Relaxed point defects in Hf3O3N2 (Cmcm)

Each is one defect in a periodic cell, named by the atoms that it adds and removes. Nearby atoms may have rearranged, and its site needn't be the most stable one. Unless it was free, the lattice is the bulk crystal's, which may come from another functional.

B in place of one N atom (BHf60N39O60, atomic moments summing to 1.3 μB), relaxed in r2SCAN:
160
Lattice="8.063 10.5097 0 -8.063 0 -10.5352 -4.0315 10.5097 10.5352" pbc="T T T"
N -2.005 8.427 -9.698
O 0.004 11.025 -9.333
Hf -8.064 2.041 -7.893
O -6.001 2.61 -7.865
Hf -2.01 7.278 -7.897
O -4.025 7.909 -7.899
O 0.002 7.92 -7.9
O -6.039 5.715 -6.496
O -2.007 5.72 -6.485
O -4.054 10.962 -6.476
O -0.005 10.982 -6.497
N -8.065 3.17 -6.102
N -4.012 3.156 -6.086
N -6.047 8.413 -6.098
N -2.013 8.419 -6.095
Hf -6.034 3.738 -5.885
Hf -2.005 3.748 -5.861
Hf -4.032 8.996 -5.863
Hf 0 9.008 -5.866
Hf -2.032 14.251 -5.885
Hf -4.025 1.514 -4.657
Hf -6.047 6.759 -4.671
Hf -2.014 6.769 -4.665
Hf -4.038 12.024 -4.661
Hf -0.004 12.031 -4.673
N -2.01 2.1 -4.419
N -8.064 7.347 -4.44
N -4.032 7.35 -4.435
N 0.001 7.359 -4.435
N -2.021 12.61 -4.446
N 2.015 12.605 -4.446
O -6.044 4.794 -4.058
O -0.002 10.058 -4.051
O -2.027 15.308 -4.059
O -2.001 4.802 -4.046
O 4.034 10.05 -4.044
O -4.034 10.051 -4.045
O -4.046 2.61 -2.638
O 0.003 2.633 -2.619
Hf -2.029 3.246 -2.627
O -10.08 7.868 -2.635
O -6.051 7.859 -2.637
O -2.019 7.875 -2.634
O 2.018 7.875 -2.632
Hf -8.063 8.488 -2.636
Hf -4.039 8.498 -2.636
Hf -0.001 8.498 -2.634
Hf 4.038 8.497 -2.635
O -4.027 13.125 -2.64
O -0.008 13.124 -2.647
Hf -6.039 13.755 -2.634
Hf -2.018 13.76 -2.646
Hf 2.006 13.752 -2.646
O -6.067 4.794 -1.222
O -2.15 4.823 -1.237
O 2.155 4.824 -1.239
O -8.05 10.04 -1.22
O -0.008 10.046 -1.22
O 4.026 10.047 -1.221
O -4.033 10.052 -1.22
O -6.021 15.313 -1.215
O -2.025 15.315 -1.222
N -2.045 2.111 -0.827
N -8.067 7.347 -0.831
N 0 7.345 -0.832
N -4.042 7.365 -0.833
N 4.046 7.364 -0.831
N -6.023 12.608 -0.84
N -2.017 12.616 -0.844
N 1.99 12.603 -0.848
N -4.029 17.893 -0.827
Hf 0.002 1.538 -0.619
Hf -6.051 6.765 -0.601
Hf -2.032 6.786 -0.608
Hf 2.033 6.788 -0.607
Hf -8.03 12.001 -0.604
Hf -4.019 12.016 -0.604
Hf -0.015 12.013 -0.608
Hf 4.001 12.005 -0.609
Hf -6.037 17.287 -0.597
Hf -2.02 17.285 -0.599
Hf -2.212 3.8 0.578
Hf 2.216 3.803 0.573
Hf -8.063 8.993 0.604
Hf -4.038 9.004 0.603
Hf -0.002 8.999 0.602
Hf 4.037 9.001 0.605
Hf -5.998 14.259 0.602
Hf -2.017 14.261 0.596
Hf 1.967 14.252 0.596
Hf -4.029 19.54 0.602
B 0.003 3.453 0.823
N -6.05 8.408 0.834
N -2.019 8.426 0.83
N 2.017 8.425 0.83
N -7.969 13.623 0.847
N 3.939 13.625 0.842
N -4.013 13.66 0.838
N -0.02 13.656 0.834
N -2.02 18.934 0.836
O -2.121 5.747 1.214
O 2.124 5.747 1.213
O -8.052 10.952 1.221
O -4.029 10.971 1.222
O -0.01 10.967 1.218
O 4.026 10.958 1.218
O -6.03 16.233 1.222
O -2.023 16.232 1.219
O 2.007 16.221 1.219
Hf -6.048 7.268 2.636
Hf -2.025 7.282 2.634
Hf 2.023 7.28 2.635
O -4.037 7.911 2.636
O 0 7.894 2.631
Hf -4.022 12.521 2.646
Hf -0.011 12.516 2.644
Hf 4.01 12.5 2.649
O -2.016 13.163 2.643
O 1.989 13.152 2.649
Hf -2.019 17.785 2.637
O -0.001 18.406 2.637
Hf -8.042 12.5 2.652
O 6 13.126 2.665
O -6.02 13.158 2.655
O -2.027 5.719 4.041
O -8.037 10.961 4.062
O -4.026 10.973 4.059
O -0.004 10.966 4.054
O -2.02 16.229 4.05
O 2.015 16.225 4.05
N -6.047 8.412 4.438
N -2.018 8.417 4.437
N -0.008 13.663 4.447
N 4.013 13.666 4.444
N -2.016 18.928 4.439
N -4.022 13.666 4.45
Hf -4.033 9.003 4.668
Hf -0.001 8.996 4.669
Hf -2.015 14.258 4.677
Hf 2.005 14.253 4.669
Hf 0.002 19.505 4.673
Hf -2.018 6.764 5.864
Hf -4.027 12.028 5.881
Hf 0.001 12.019 5.877
Hf -2.015 17.28 5.87
Hf 2.018 17.276 5.87
N -2.012 12.609 6.116
N 2.012 12.607 6.105
N 0.002 17.859 6.103
N 4.032 17.868 6.103
O 0.001 10.045 6.49
O -4.031 10.055 6.49
O -2.022 15.312 6.49
O 2.013 15.309 6.488
O 0.016 13.118 7.902
Hf -1.997 13.754 7.908
O 2.022 18.382 7.901
Hf 4.035 19.016 7.897
O -4.029 10.083 9.311
N -1.982 12.62 9.709

B in place of one N atom (BHf60N39O60, charge -1, atomic moments summing to 0.7 μB), relaxed in r2SCAN:
160
Lattice="8.063 10.5097 0 -8.063 0 -10.5352 -4.0315 10.5097 10.5352" pbc="T T T"
N -2.012 8.415 -9.701
O 0.003 10.975 -9.315
Hf -8.064 2.071 -7.973
O -5.988 2.597 -7.85
Hf -2.01 7.274 -7.897
O -4.023 7.912 -7.896
O 0.002 7.904 -7.897
O -6.037 5.713 -6.493
O -2.007 5.717 -6.485
O -4.061 10.957 -6.474
O -0.003 10.976 -6.488
N -8.066 3.167 -6.083
N -4.01 3.155 -6.082
N -6.049 8.41 -6.097
N -2.016 8.419 -6.097
Hf -6.05 3.73 -5.891
Hf -2.008 3.744 -5.853
Hf -4.035 8.994 -5.864
Hf -0.001 9.02 -5.871
Hf -2.017 14.242 -5.893
Hf -4.026 1.518 -4.657
Hf -6.046 6.755 -4.674
Hf -2.011 6.77 -4.667
Hf -4.038 12.024 -4.665
Hf -0.003 12.025 -4.693
N -2.008 2.097 -4.417
N -8.066 7.343 -4.44
N -4.032 7.347 -4.434
N 0.001 7.352 -4.431
N -2.024 12.603 -4.443
N 2.017 12.6 -4.443
O -6.049 4.792 -4.056
O -2.024 15.303 -4.055
O -2.009 4.805 -4.045
O -4.036 10.049 -4.044
O -0.003 10.048 -4.042
O 4.033 10.049 -4.043
O -4.05 2.618 -2.641
O 0.003 2.642 -2.627
Hf -2.023 3.244 -2.614
O -10.079 7.861 -2.632
O -6.051 7.858 -2.637
O -2.021 7.872 -2.633
O 2.018 7.87 -2.632
Hf -8.064 8.484 -2.636
Hf -4.038 8.496 -2.637
Hf -0.001 8.491 -2.632
Hf 4.035 8.495 -2.634
O -4.028 13.121 -2.636
O -0.009 13.121 -2.64
Hf -6.042 13.75 -2.631
Hf -2.015 13.75 -2.649
Hf 2.005 13.747 -2.648
O -6.062 4.794 -1.22
O -2.101 4.817 -1.226
O 2.103 4.814 -1.226
O -8.051 10.034 -1.22
O -0.006 10.043 -1.218
O 4.023 10.044 -1.222
O -4.035 10.051 -1.219
O -6.035 15.305 -1.212
O -2.018 15.305 -1.22
N -2.052 2.099 -0.842
N -8.066 7.342 -0.833
N -0.001 7.341 -0.824
N -4.045 7.366 -0.835
N 4.046 7.361 -0.835
N -6.026 12.605 -0.837
N -2.017 12.609 -0.841
N 1.992 12.604 -0.846
N -4.029 17.857 -0.831
Hf 0.001 1.552 -0.592
Hf -6.052 6.762 -0.599
Hf -2.037 6.775 -0.601
Hf 2.037 6.774 -0.6
Hf -8.043 12.005 -0.6
Hf -4.024 12.018 -0.601
Hf -0.009 12.012 -0.608
Hf 4.012 12.012 -0.607
Hf -6.038 17.277 -0.595
Hf -2.021 17.274 -0.597
Hf -2.153 3.785 0.609
Hf 2.155 3.785 0.609
Hf -8.062 8.99 0.602
Hf -4.037 9.003 0.603
Hf -0.002 8.993 0.602
Hf 4.033 9.001 0.603
Hf -6.015 14.25 0.608
Hf 1.981 14.246 0.599
Hf -2.016 14.252 0.597
Hf -4.03 19.531 0.598
B 0.001 3.395 0.848
N -6.049 8.406 0.836
N -2.02 8.429 0.833
N 2.015 8.426 0.833
N 3.953 13.625 0.846
N -4.016 13.658 0.84
N -0.017 13.653 0.836
N -2.015 18.921 0.835
N -7.985 13.62 0.851
O -2.199 5.762 1.213
O 2.199 5.759 1.212
O -8.053 10.946 1.224
O -4.031 10.969 1.225
O -0.007 10.965 1.22
O 4.026 10.955 1.219
O -6.035 16.225 1.225
O -2.017 16.222 1.222
O 2.006 16.219 1.222
Hf -6.049 7.267 2.638
Hf -2.03 7.273 2.631
Hf 2.028 7.27 2.63
O -4.04 7.917 2.639
O -0.001 7.883 2.63
Hf -0.009 12.515 2.643
Hf 4.013 12.502 2.646
O -2.015 13.158 2.645
Hf -2.021 17.78 2.638
O -0.001 18.402 2.638
Hf -8.045 12.5 2.652
Hf -4.024 12.521 2.65
O 5.987 13.11 2.682
O -6.019 13.156 2.659
O 1.987 13.153 2.652
O -2.029 5.717 4.044
O -8.031 10.956 4.065
O -4.027 10.971 4.062
O -0.005 10.962 4.055
O -2.018 16.224 4.051
O 2.013 16.223 4.052
N -6.046 8.41 4.439
N -2.019 8.414 4.438
N -0.009 13.659 4.448
N 4.009 13.664 4.448
N -2.014 18.927 4.436
N -4.021 13.666 4.453
Hf -4.031 9 4.675
Hf -0.002 8.989 4.666
Hf 2.007 14.249 4.672
Hf -2.014 14.255 4.685
Hf 0.002 19.504 4.674
Hf -2.022 6.758 5.864
Hf -4.028 12.028 5.887
Hf -0.001 12.017 5.88
Hf -2.019 17.28 5.87
Hf 2.018 17.276 5.872
N -2.011 12.605 6.117
N 2.01 12.604 6.107
N 0.001 17.857 6.103
N 4.03 17.863 6.103
O 0 10.041 6.489
O -4.031 10.053 6.493
O -2.014 15.313 6.49
O 2.013 15.307 6.491
O 0.018 13.121 7.899
Hf -2.005 13.752 7.923
O 2.019 18.377 7.902
Hf 4.034 19.011 7.912
O -4.03 10.044 9.322
N -1.976 12.605 9.695

Mn in place of one Hf atom (Hf29MnN20O30, charge +3), loosely relaxed in r2SCAN:
80
Lattice="0 -10.5097 0 0 0 10.5352 -10.0787 -5.2548 0" pbc="T T T"
Hf -8.025 -11.998 0.625
Hf -4.052 -12.027 0.602
Hf -10.077 -6.772 0.588
Hf -6.025 -6.773 0.602
Hf -2.052 -6.743 0.626
N -8.045 -7.338 0.833
N 0.001 -7.313 0.809
N -2.032 -2.082 0.833
N -6.048 -12.626 0.862
N -4.028 -7.37 0.862
O -10.077 -15.298 1.218
O -4.023 -10.059 1.223
O -8.051 -10.031 1.221
O -6.049 -4.804 1.223
O -2.023 -4.776 1.221
Hf 0 -8.502 2.453
O -8.071 -13.108 2.642
Hf -8.08 -8.465 2.616
Hf -4.035 -8.539 2.633
O -2.004 -7.849 2.642
Hf -6.045 -3.287 2.632
Hf -1.998 -3.21 2.613
O 0.001 -2.596 2.619
O -6.023 -7.853 2.679
O -4.055 -2.597 2.681
O -8.049 -10.065 4.016
O -2.021 -4.808 4.016
O -4.074 -10.092 4.056
O -0.001 -9.927 4.082
O -5.992 -4.837 4.056
N -10.077 -12.569 4.351
N -6.107 -12.682 4.534
N -8.062 -7.373 4.473
N -3.973 -7.425 4.528
N -2.014 -2.117 4.474
Hf -4.014 -12.044 4.649
Hf -8.014 -11.95 4.587
Hf -2.066 -6.696 4.587
Hf -6.061 -6.789 4.653
Hf -10.075 -6.745 4.779
Mn -0.003 -8.713 5.385
Hf -4.146 -9.05 5.912
Hf -8.084 -9.017 5.885
Hf -5.925 -3.797 5.912
Hf -1.991 -3.762 5.882
N -8.604 -13.789 6.126
N -6.047 -8.495 6.096
N -1.485 -8.528 6.121
N -4.027 -3.241 6.097
N 0.001 -3.197 6.102
O -8.064 -11.056 6.423
O -2.023 -5.8 6.423
O -4.008 -11.013 6.48
O -10.075 -5.77 6.492
O -6.074 -5.76 6.481
O -6.128 -13.232 7.778
O -3.95 -7.974 7.778
Hf -4.036 -12.542 7.914
O -8.045 -7.914 7.881
Hf -6.037 -7.289 7.915
Hf -10.078 -7.219 7.887
O -2.032 -2.653 7.882
Hf -8.118 -12.445 8.014
Hf -1.957 -7.189 8.015
O 0.001 -7.562 8.225
O -4.067 -10.984 9.311
O -7.993 -10.942 9.328
O -6.015 -5.731 9.311
O -2.085 -5.686 9.329
O -0.001 -0.436 9.334
N -8.04 -13.656 9.724
N -6.018 -8.408 9.692
N -2.038 -8.401 9.723
N -4.059 -3.152 9.691
N 0 -3.144 9.717
Hf -8.058 -8.962 9.94
Hf -4.023 -9.026 9.942
Hf 0 -8.968 9.862
Hf -6.054 -3.773 9.939
Hf -2.02 -3.707 9.94

Mn in place of one Hf atom (Hf29MnN20O30, charge +1, atomic moments summing to 2 μB), loosely relaxed in r2SCAN:
80
Lattice="0 -10.5097 0 0 0 10.5352 -10.0787 -5.2548 0" pbc="T T T"
Hf -8.037 -12.007 0.603
Hf -4.04 -12.031 0.594
Hf -6.039 -6.777 0.594
Hf -2.04 -6.752 0.603
Hf 0 -1.506 0.598
N -6.041 -12.618 0.849
N -4.036 -7.363 0.848
N -8.056 -7.347 0.834
N 0.001 -7.316 0.823
N -2.023 -2.093 0.834
O -10.077 -15.297 1.245
O -4.018 -10.059 1.219
O -8.054 -10.036 1.212
O -6.054 -4.805 1.219
O -2.02 -4.781 1.213
Hf -0.001 -8.474 2.542
O -8.067 -13.101 2.632
Hf -8.077 -8.486 2.633
Hf -4.024 -8.52 2.636
O -2.01 -7.848 2.632
Hf -6.056 -3.266 2.637
Hf -2.002 -3.231 2.633
O 0.001 -2.593 2.631
O -6.031 -7.874 2.665
O -4.047 -2.617 2.667
O -8.116 -10.061 4.043
O -1.957 -4.805 4.044
O -10.066 -15.228 4.085
O -4.032 -10.079 4.052
O -6.037 -4.825 4.052
N 0 -7.404 4.436
N -6.096 -12.654 4.492
N -8.057 -7.358 4.458
N -3.983 -7.397 4.489
N -2.02 -2.1 4.457
Hf -8.073 -12.012 4.652
Hf -4.037 -12.047 4.658
Hf -6.038 -6.794 4.66
Hf -2.006 -6.758 4.655
Hf -10.076 -6.747 4.741
Mn -10.076 -14.186 5.56
Hf -8.065 -9.002 5.877
Hf -4.02 -9.03 5.892
Hf -6.044 -3.776 5.892
Hf -2.007 -3.747 5.875
N -8.345 -13.74 6.077
N -6.016 -8.473 6.091
N -1.746 -8.482 6.076
N -10.077 -8.4 6.109
N -4.058 -3.22 6.089
O -8.045 -10.996 6.468
O -4.027 -11.002 6.479
O -6.056 -5.748 6.48
O -2.038 -5.74 6.47
O -0.001 -0.411 6.461
O -6.105 -13.21 7.816
O -3.974 -7.953 7.821
Hf -8.124 -12.498 7.938
Hf -4.049 -12.545 7.895
O -8.049 -7.879 7.879
Hf -6.024 -7.291 7.896
Hf -10.078 -7.187 7.879
Hf -1.952 -7.244 7.938
O -2.029 -2.621 7.878
O 0.001 -7.666 8.159
O -8.027 -10.956 9.314
O -4.06 -10.983 9.31
O -6.023 -5.728 9.311
O -2.054 -5.701 9.315
O -0.001 -0.426 9.337
N -8.042 -13.662 9.722
N -6.032 -8.414 9.688
N -2.034 -8.408 9.721
N -4.046 -3.158 9.687
N 0 -3.127 9.686
Hf -8.066 -8.976 9.925
Hf -4.023 -9.016 9.938
Hf 0 -8.961 9.904
Hf -6.055 -3.763 9.938
Hf -2.012 -3.722 9.925

Mn in place of one Hf atom (Hf29MnN20O30, charge -1, atomic moments summing to 3.9 μB), loosely relaxed in r2SCAN:
80
Lattice="0 -10.5097 0 0 0 10.5352 -10.0787 -5.2548 0" pbc="T T T"
Hf -8.06 -12.023 0.598
Hf -4.029 -12.031 0.599
Hf -6.047 -6.775 0.6
Hf -2.017 -6.769 0.598
Hf 0.001 -1.5 0.593
N -6.04 -12.611 0.843
N -4.036 -7.356 0.843
N -8.063 -7.348 0.835
N 0.001 -7.337 0.825
N -2.014 -2.094 0.835
O -10.075 -15.295 1.177
O -4.028 -10.059 1.221
O -8.067 -10.047 1.215
O -6.042 -4.803 1.22
O -2.005 -4.793 1.215
O -8.067 -13.123 2.633
Hf -8.078 -8.502 2.639
Hf -4.024 -8.503 2.64
Hf -0.001 -8.532 2.624
O -10.077 -7.883 2.614
O -6.046 -7.882 2.641
O -2.01 -7.868 2.633
Hf -6.056 -3.248 2.641
Hf -2.001 -3.247 2.639
O -4.031 -2.626 2.642
O -10.077 -15.369 3.886
O -8.097 -10.064 4.053
O -4.021 -10.065 4.051
O -6.053 -4.81 4.051
O -1.976 -4.808 4.054
N -6.057 -12.619 4.443
N -8.064 -7.354 4.435
N -4.021 -7.365 4.442
N -2.013 -2.099 4.436
N 0 -7.417 4.475
Hf -8.08 -12.059 4.7
Hf -4.033 -12.041 4.668
Hf -6.044 -6.786 4.669
Hf -1.999 -6.803 4.702
Hf -10.077 -6.699 4.682
Mn -0.001 -8.964 5.731
Hf -8.075 -8.994 5.861
Hf -4.001 -9.009 5.878
Hf -6.077 -3.754 5.879
Hf -2 -3.739 5.863
N -8.108 -13.691 6.1
N -10.077 -8.4 6.114
N -6.044 -8.429 6.097
N -1.971 -8.435 6.102
N -4.032 -3.174 6.096
O -8.059 -10.971 6.491
O -4.041 -10.981 6.486
O -6.038 -5.726 6.486
O -2.022 -5.715 6.492
O 0 -0.389 6.451
O -6.05 -13.18 7.885
Hf -8.099 -12.53 7.897
Hf -4.036 -12.536 7.894
O -8.061 -7.873 7.898
O -4.028 -7.925 7.887
Hf -6.038 -7.281 7.894
Hf -1.976 -7.276 7.897
Hf -10.077 -7.201 7.869
O -2.016 -2.618 7.896
O 0.001 -7.701 8.103
O -8.033 -10.961 9.323
O -4.046 -10.973 9.317
O -6.036 -5.719 9.317
O -2.048 -5.706 9.323
O -0.002 -0.433 9.308
N -8.04 -13.672 9.714
N -6.05 -8.413 9.701
N -2.036 -8.418 9.714
N -4.027 -3.158 9.7
N 0.001 -3.133 9.683
Hf -8.071 -8.99 9.926
Hf -4.031 -9.001 9.936
Hf 0.001 -8.96 9.905
Hf -6.046 -3.747 9.935
Hf -2.005 -3.735 9.927

Mn in place of one Hf atom (Hf29MnN20O30, charge -3, atomic moments summing to 4 μB), loosely relaxed in r2SCAN:
80
Lattice="0 -10.5097 0 0 0 10.5352 -10.0787 -5.2548 0" pbc="T T T"
Hf -8.062 -12.047 0.589
Hf -4.024 -12.036 0.598
Hf -10.076 -6.761 0.584
Hf -6.051 -6.78 0.598
Hf -2.014 -6.792 0.589
N -6.034 -12.603 0.849
N -8.064 -7.342 0.846
N 0.001 -7.34 0.825
N -2.011 -2.084 0.85
N -4.042 -7.347 0.85
O -10.074 -15.303 1.161
O -8.067 -10.062 1.225
O -4.049 -10.06 1.223
O -6.028 -4.805 1.221
O -2.007 -4.806 1.225
O -8.046 -13.183 2.617
Hf -8.078 -8.502 2.637
Hf -4.032 -8.494 2.64
O -10.077 -7.94 2.608
O -6.056 -7.889 2.636
O -2.031 -7.929 2.617
Hf -6.051 -3.239 2.639
Hf -2.005 -3.244 2.639
O -4.021 -2.635 2.634
Hf -0.002 -8.502 2.652
O -0.004 -10.119 3.891
O -4.031 -10.056 4.055
O -8.02 -10.048 4.053
O -6.053 -4.801 4.053
O -2.064 -4.793 4.054
N 0 -7.216 4.298
N -6.038 -12.598 4.419
N -8.068 -7.341 4.425
N -4.038 -7.343 4.42
N -2.008 -2.087 4.426
Hf -8.099 -12.056 4.693
Hf -4.03 -12.03 4.679
Hf -6.048 -6.772 4.677
Hf -1.978 -6.798 4.694
Hf -10.078 -6.699 4.684
Hf -8.069 -9.003 5.85
Mn 0.001 -9.005 5.825
Hf -4.009 -8.984 5.87
Hf -6.067 -3.729 5.87
Hf -2.007 -3.747 5.852
N -8.035 -13.646 6.119
N -10.077 -8.465 6.109
N -6.05 -8.413 6.106
N -2.044 -8.39 6.121
N -4.027 -3.16 6.109
O -8.067 -10.961 6.49
O -4.03 -10.966 6.49
O -10.072 -5.77 6.477
O -6.039 -5.711 6.489
O -2 -5.706 6.491
O -6.022 -13.137 7.914
Hf -8.084 -12.537 7.889
Hf -4.023 -12.53 7.904
O -8.065 -7.886 7.904
O -4.056 -7.885 7.916
Hf -10.075 -7.264 7.871
Hf -6.048 -7.276 7.904
Hf -1.988 -7.281 7.891
O -2.01 -2.626 7.904
O -10.078 -12.925 8.087
O -8.014 -10.963 9.333
O -4.033 -10.968 9.319
O -6.045 -5.714 9.319
O -2.07 -5.708 9.333
O 0 -0.461 9.299
N -8.038 -13.694 9.691
N -6.06 -8.419 9.695
N -2.04 -8.441 9.692
N -4.02 -3.164 9.696
N 0 -3.179 9.696
Hf -8.073 -8.998 9.946
Hf -4.038 -8.987 9.944
Hf 0 -8.967 9.908
Hf -6.041 -3.733 9.942
Hf -2.007 -3.743 9.949

Mn in place of one Hf atom (Hf29MnN20O30, charge -2, atomic moments summing to 4.7 μB), loosely relaxed in r2SCAN:
80
Lattice="0 -10.5097 0 0 0 10.5352 -10.0787 -5.2548 0" pbc="T T T"
Hf -8.093 -12.044 0.642
Hf -4.022 -12.02 0.59
Hf -6.054 -6.765 0.591
Hf -1.983 -6.79 0.642
Hf 0.001 -1.501 0.593
N -10.077 -12.586 0.78
N -6.017 -12.611 0.804
N -8.064 -7.36 0.828
N -4.059 -7.357 0.803
N -2.013 -2.105 0.828
O -10.076 -15.352 1.164
O -8.052 -10.051 1.221
O -4.022 -10.047 1.219
O -6.051 -4.793 1.218
O -2.021 -4.797 1.22
Mn -10.075 -13.796 2.631
O -7.952 -12.96 2.632
Hf -8.066 -8.493 2.633
Hf -4.025 -8.467 2.632
O -10.077 -7.883 2.632
O -6.054 -7.843 2.632
O -2.126 -7.703 2.632
Hf -6.053 -3.212 2.632
Hf -2.013 -3.238 2.631
O -4.021 -2.592 2.632
O -8.052 -10.052 4.043
O -4.021 -10.048 4.045
O -6.05 -4.793 4.046
O -2.019 -4.796 4.043
O -10.073 -15.352 4.099
N -8.062 -7.36 4.436
N -2.012 -2.105 4.435
N -10.078 -12.586 4.483
N -6.017 -12.611 4.46
N -4.059 -7.356 4.46
Hf -8.093 -12.045 4.622
Hf -1.983 -6.789 4.62
Hf -4.022 -12.02 4.674
Hf -10.077 -6.755 4.67
Hf -6.053 -6.765 4.674
Hf -10.076 -14.251 5.813
Hf -8.066 -9.015 5.865
Hf -4.027 -8.983 5.862
Hf -2.008 -3.76 5.865
Hf -6.048 -3.729 5.863
N -8.053 -13.679 6.1
N -10.077 -8.444 6.107
N -6.056 -8.42 6.111
N -2.022 -8.424 6.1
N -4.018 -3.165 6.109
O -8.054 -10.972 6.484
O -4.031 -10.967 6.487
O -6.05 -5.712 6.488
O -2.027 -5.717 6.484
O -0.002 -0.479 6.507
O -10.077 -13.121 7.899
O -6.041 -13.148 7.899
Hf -8.076 -12.526 7.899
Hf -4.024 -12.53 7.899
O -8.063 -7.9 7.899
O -4.035 -7.892 7.899
Hf -10.076 -7.28 7.899
Hf -6.049 -7.275 7.9
Hf -1.997 -7.272 7.899
O -2.014 -2.646 7.899
O -8.054 -10.972 9.315
O -4.031 -10.968 9.311
O -6.05 -5.712 9.312
O -2.026 -5.717 9.315
O -0.001 -0.478 9.291
N -8.054 -13.679 9.699
N -10.077 -8.445 9.691
N -6.057 -8.42 9.689
N -2.023 -8.424 9.698
N -4.019 -3.165 9.689
Hf -8.067 -9.015 9.934
Hf -4.028 -8.983 9.937
Hf -2.009 -3.76 9.933
Hf -6.049 -3.728 9.937
Hf 0 -8.996 9.985

Mn in place of one Hf atom (Hf29MnN20O30, charge +2, atomic moments summing to 1.3 μB), loosely relaxed in r2SCAN:
80
Lattice="0 -10.5097 0 0 0 10.5352 -10.0787 -5.2548 0" pbc="T T T"
Hf -4.03 -12.024 0.603
Hf -6.049 -6.768 0.601
Hf -2.064 -6.765 0.645
Hf -0.004 -1.468 0.646
Hf -8.021 -12.027 0.656
N -6.05 -12.612 0.833
N -4.03 -7.357 0.84
N -8.068 -7.346 0.828
N -2.017 -2.091 0.828
N -0.007 -7.369 1.091
O -4.04 -10.058 1.207
O -8.076 -10.049 1.224
O -0.006 -9.992 1.245
O -6.033 -4.801 1.204
O -1.987 -4.789 1.221
O -8.064 -13.139 2.637
Hf -8.062 -8.498 2.629
Hf -4.031 -8.544 2.631
Mn -0.014 -8.345 2.635
O -6.044 -7.88 2.632
O -1.993 -7.904 2.635
Hf -6.051 -3.285 2.633
Hf -2.018 -3.244 2.632
O -4.031 -2.619 2.633
O 0.001 -2.56 2.632
O -10.077 -15.237 4.016
O -8.079 -10.043 4.044
O -1.997 -4.793 4.041
O -4.043 -10.057 4.06
O -6.032 -4.8 4.059
N -10.075 -12.624 4.172
N -6.042 -12.608 4.43
N -4.027 -7.355 4.425
N -8.059 -7.341 4.434
N -2.007 -2.092 4.437
Hf -8.008 -12.021 4.611
Hf -2.064 -6.771 4.615
Hf -10.073 -6.72 4.618
Hf -4.025 -12.024 4.664
Hf -6.046 -6.763 4.661
Hf -10.075 -14.308 5.827
Hf -8.074 -9.001 5.868
Hf -4.02 -9.013 5.883
Hf -6.053 -3.757 5.885
Hf -2.011 -3.752 5.867
N -8.092 -13.637 6.044
N -1.983 -8.386 6.048
N -6.042 -8.423 6.087
N -4.037 -3.164 6.094
N -0.002 -3.131 6.084
O -8.091 -10.972 6.47
O -4.008 -10.976 6.49
O -10.074 -5.7 6.472
O -6.064 -5.723 6.486
O -1.985 -5.723 6.467
O -6.075 -13.186 7.899
Hf -8.096 -12.504 7.898
Hf -4.028 -12.532 7.9
O -8.061 -7.914 7.896
O -4.002 -7.934 7.896
O 0.001 -7.906 7.894
Hf -10.074 -7.261 7.902
Hf -6.043 -7.276 7.899
Hf -1.977 -7.252 7.898
O -2.011 -2.658 7.9
O -8.097 -10.978 9.333
O -4.017 -10.978 9.313
O -6.067 -5.724 9.31
O -1.988 -5.719 9.328
O -0.005 -0.445 9.325
N -8.094 -13.64 9.749
N -10.071 -8.389 9.711
N -6.037 -8.417 9.707
N -1.982 -8.382 9.749
N -4.034 -3.169 9.708
Hf -8.064 -9.007 9.932
Hf -4.021 -9.015 9.916
Hf -6.056 -3.758 9.915
Hf -2.001 -3.747 9.931
Hf -10.077 -14.31 9.98
